Relaxed structures: ZrNi3Zn2

Films of ZrNi3Zn2 with (10-10) faces were cut to different thicknesses. Each has the bulk's composition, and bare surfaces. Indices refer to the conventional cell of the ordered crystal (P-3m1). On the cubic axes of the simpler crystal in which Zn and Zr aren't told apart, (10-10) is of the type {211}. The in-plane lattice was held at the bulk's, and all atoms relaxed.

ZrNi3Zn2 (P-3m1), relaxed in PBEsol:
{"group": "P-3m1", "cell": {"a": 4.164, "c": 10.348}, "sites": [["Ni", "2c", 0, 0, 0.2703], ["Ni", "2d", "1/3", "2/3", 0.4232], ["Ni", "2d", "1/3", "2/3", 0.9214], ["Zn", "1a", 0, 0, 0], ["Zn", "1b", 0, 0, 0.5], ["Zn", "2d", "1/3", "2/3", 0.6623], ["Zr", "2d", "1/3", "2/3", 0.1732]]}

ZrNi3Zn2 (P-3m1), relaxed in r2SCAN+rVV10:
{"group": "P-3m1", "cell": {"a": 4.166, "c": 10.371}, "sites": [["Ni", "2c", 0, 0, 0.2714], ["Ni", "2d", "1/3", "2/3", 0.4233], ["Ni", "2d", "1/3", "2/3", 0.9216], ["Zn", "1a", 0, 0, 0], ["Zn", "1b", 0, 0, 0.5], ["Zn", "2d", "1/3", "2/3", 0.6615], ["Zr", "2d", "1/3", "2/3", 0.1732]]}

The (10-10) surface of ZrNi3Zn2 (P-3m1), 3.6 Å film, relaxed in r2SCAN:
12
Lattice="4.1799 0 0 0 10.4164 0 0 0 15.4062" pbc="T T F"
Zr 0 1.803 6.405
Zn 0 6.993 6.44
Ni 0 4.301 6.848
Ni 0 9.388 6.843
Ni 2.09 2.68 7.585
Zn 2.09 0 7.703
Zn 2.09 5.208 7.703
Ni 2.09 7.736 7.821
Ni 0 1.028 8.563
Ni 0 6.115 8.558
Zn 0 3.424 8.966
Zr 0 8.613 9.001

The (10-10) surface of ZrNi3Zn2 (P-3m1), 3.6 Å film, relaxed in PBEsol:
12
Lattice="4.1641 0 0 0 10.3489 0 0 0 15.4062" pbc="T T F"
Zr 0 1.788 6.415
Zn 0 6.942 6.419
Ni 0 9.332 6.832
Ni 0 4.258 6.857
Ni 2.082 2.649 7.602
Zn 2.082 0 7.703
Zn 2.082 5.174 7.703
Ni 2.082 7.7 7.804
Ni 0 6.091 8.549
Ni 0 1.016 8.574
Zn 0 3.407 8.987
Zr 0 8.561 8.991

The (10-10) surface of ZrNi3Zn2 (P-3m1), 3.6 Å film, relaxed in r2SCAN+rVV10:
12
Lattice="4.1659 0 0 0 10.3707 0 0 0 15.4062" pbc="T T F"
Zr 0 1.79 6.399
Zn 0 6.949 6.44
Ni 0 4.282 6.844
Ni 0 9.34 6.845
Ni 2.083 2.665 7.589
Zn 2.083 0 7.703
Zn 2.083 5.185 7.703
Ni 2.083 7.705 7.817
Ni 0 1.03 8.562
Ni 0 6.088 8.563
Zn 0 3.421 8.967
Zr 0 8.581 9.007

The (10-10) surface of ZrNi3Zn2 (P-3m1), 7.2 Å film, relaxed in r2SCAN:
24
Lattice="4.1799 0 0 0 10.4164 0 0 0 19.0156" pbc="T T F"
Zr 0 2.16 6.304
Ni 0 9.634 6.489
Zn 2.09 5.217 6.98
Ni 2.09 8.343 7.043
Zn 0 6.838 7.122
Zn 2.09 0.345 7.28
Ni 2.09 2.786 7.688
Ni 0 4.23 7.756
Ni 0 1.434 8.552
Zr 0 9.16 8.851
Zn 2.09 7.004 8.997
Ni 2.09 4.525 9.367
Ni 0 5.891 9.648
Zn 0 3.413 10.018
Zr 2.09 1.256 10.164
Ni 2.09 8.983 10.463
Ni 2.09 6.187 11.26
Ni 0 7.63 11.328
Zn 0 10.072 11.735
Zn 2.09 3.578 11.893
Ni 0 2.073 11.972
Zn 0 5.2 12.036
Ni 2.09 0.783 12.526
Zr 2.09 8.257 12.711

The (10-10) surface of ZrNi3Zn2 (P-3m1), 7.2 Å film, relaxed in PBEsol:
24
Lattice="4.1641 0 0 0 10.3489 0 0 0 19.0156" pbc="T T F"
Zr 0 2.133 6.311
Ni 0 9.583 6.505
Zn 2.082 5.199 6.982
Zn 0 6.8 7.131
Ni 2.082 8.286 7.055
Zn 2.082 0.34 7.304
Ni 2.082 2.766 7.69
Ni 0 4.199 7.749
Ni 0 1.406 8.555
Zr 0 9.093 8.859
Zn 2.082 6.965 9.01
Ni 2.082 4.499 9.365
Ni 0 5.85 9.65
Zn 0 3.384 10.006
Zr 2.082 1.256 10.156
Ni 2.082 8.943 10.46
Ni 2.082 6.15 11.266
Ni 0 7.583 11.326
Zn 0 10.009 11.712
Zn 2.082 3.549 11.885
Ni 0 2.063 11.961
Zn 0 5.15 12.034
Ni 2.082 0.766 12.51
Zr 2.082 8.216 12.704

The (10-10) surface of ZrNi3Zn2 (P-3m1), 7.2 Å film, relaxed in r2SCAN+rVV10:
24
Lattice="4.1659 0 0 0 10.3707 0 0 0 19.0156" pbc="T T F"
Zr 0 2.152 6.302
Ni 0 9.589 6.497
Zn 2.083 5.204 6.988
Ni 2.083 8.299 7.048
Zn 0 6.808 7.126
Zn 2.083 0.34 7.292
Ni 2.083 2.778 7.693
Ni 0 4.212 7.759
Ni 0 1.425 8.549
Zr 0 9.115 8.858
Zn 2.083 6.975 9.001
Ni 2.083 4.503 9.37
Ni 0 5.867 9.645
Zn 0 3.395 10.014
Zr 2.083 1.256 10.158
Ni 2.083 8.946 10.467
Ni 2.083 6.159 11.256
Ni 0 7.593 11.322
Zn 0 10.031 11.724
Zn 2.083 3.562 11.889
Ni 0 2.072 11.968
Zn 0 5.167 12.028
Ni 2.083 0.782 12.519
Zr 2.083 8.219 12.713

The (10-10) surface of ZrNi3Zn2 (P-3m1), 10.8 Å film, relaxed in r2SCAN:
36
Lattice="4.1799 0 0 0 10.4164 0 0 0 22.625" pbc="T T F"
Zn 0 6.978 6.316
Ni 0 9.616 6.518
Ni 2.09 8.244 6.724
Zr 0 2.052 6.882
Ni 0 4.606 7.036
Zn 2.09 0.049 7.617
Zn 2.09 5.905 7.6
Ni 2.09 3.428 7.737
Zr 0 8.497 8.666
Ni 0 0.611 8.936
Ni 0 5.974 9.049
Zn 0 3.537 9.186
Zr 2.09 1.798 9.966
Ni 2.09 4.503 10.141
Zn 2.09 6.965 10.111
Ni 2.09 9.531 10.139
Ni 0 7.738 11.168
Zn 0 0 11.312
Zn 0 5.208 11.312
Ni 0 2.679 11.457
Ni 2.09 0.885 12.486
Zn 2.09 3.452 12.514
Ni 2.09 5.913 12.484
Zr 2.09 8.618 12.659
Zn 0 6.879 13.439
Ni 0 4.443 13.576
Ni 0 9.806 13.689
Zr 0 1.919 13.959
Ni 2.09 6.988 14.888
Zn 2.09 4.512 15.025
Zn 2.09 10.367 15.008
Ni 0 5.81 15.589
Zr 0 8.365 15.743
Ni 2.09 2.172 15.901
Ni 0 0.8 16.107
Zn 0 3.438 16.309

The (10-10) surface of ZrNi3Zn2 (P-3m1), 10.8 Å film, relaxed in PBEsol:
36
Lattice="4.1641 0 0 0 10.3489 0 0 0 22.625" pbc="T T F"
Zn 0 6.972 6.378
Ni 0 9.607 6.563
Ni 2.082 8.221 6.836
Zr 0 2.06 6.861
Ni 0 4.58 7.04
Zn 2.082 0.127 7.644
Zn 2.082 5.85 7.609
Ni 2.082 3.384 7.743
Zr 0 8.495 8.706
Ni 0 0.68 8.953
Ni 0 5.956 9.052
Zn 0 3.513 9.182
Zr 2.082 1.816 10.007
Ni 2.082 4.487 10.143
Zn 2.082 6.942 10.087
Ni 2.082 9.505 10.143
Ni 0 7.68 11.17
Zn 0 0 11.312
Zn 0 5.174 11.312
Ni 0 2.669 11.455
Ni 2.082 0.844 12.482
Zn 2.082 3.407 12.538
Ni 2.082 5.862 12.482
Zr 2.082 8.533 12.618
Zn 0 6.836 13.443
Ni 0 4.393 13.573
Ni 0 9.669 13.672
Zr 0 1.854 13.919
Ni 2.082 6.965 14.882
Zn 2.082 4.499 15.016
Zn 2.082 10.222 14.981
Ni 0 5.769 15.585
Ni 2.082 2.128 15.789
Zr 0 8.289 15.764
Ni 0 0.742 16.062
Zn 0 3.377 16.247

The (10-10) surface of ZrNi3Zn2 (P-3m1), 10.8 Å film, relaxed in r2SCAN+rVV10:
36
Lattice="4.1659 0 0 0 10.3707 0 0 0 22.625" pbc="T T F"
Zn 0 6.95 6.324
Ni 0 9.586 6.528
Ni 2.083 8.215 6.742
Zr 0 2.045 6.875
Ni 0 4.589 7.043
Zn 2.083 0.064 7.63
Zn 2.083 5.881 7.618
Ni 2.083 3.412 7.746
Zr 0 8.461 8.673
Ni 0 0.617 8.942
Ni 0 5.944 9.056
Zn 0 3.516 9.187
Zr 2.083 1.792 9.977
Ni 2.083 4.483 10.146
Zn 2.083 6.934 10.109
Ni 2.083 9.49 10.138
Ni 0 7.701 11.168
Zn 0 0 11.312
Zn 0 5.185 11.312
Ni 0 2.67 11.457
Ni 2.083 0.881 12.487
Zn 2.083 3.437 12.516
Ni 2.083 5.888 12.479
Zr 2.083 8.578 12.648
Zn 0 6.855 13.438
Ni 0 4.427 13.569
Ni 0 9.754 13.683
Zr 0 1.91 13.952
Ni 2.083 6.959 14.879
Zn 2.083 4.49 15.007
Zn 2.083 10.307 14.995
Ni 0 5.782 15.582
Zr 0 8.326 15.75
Ni 2.083 2.156 15.883
Ni 0 0.784 16.097
Zn 0 3.421 16.301
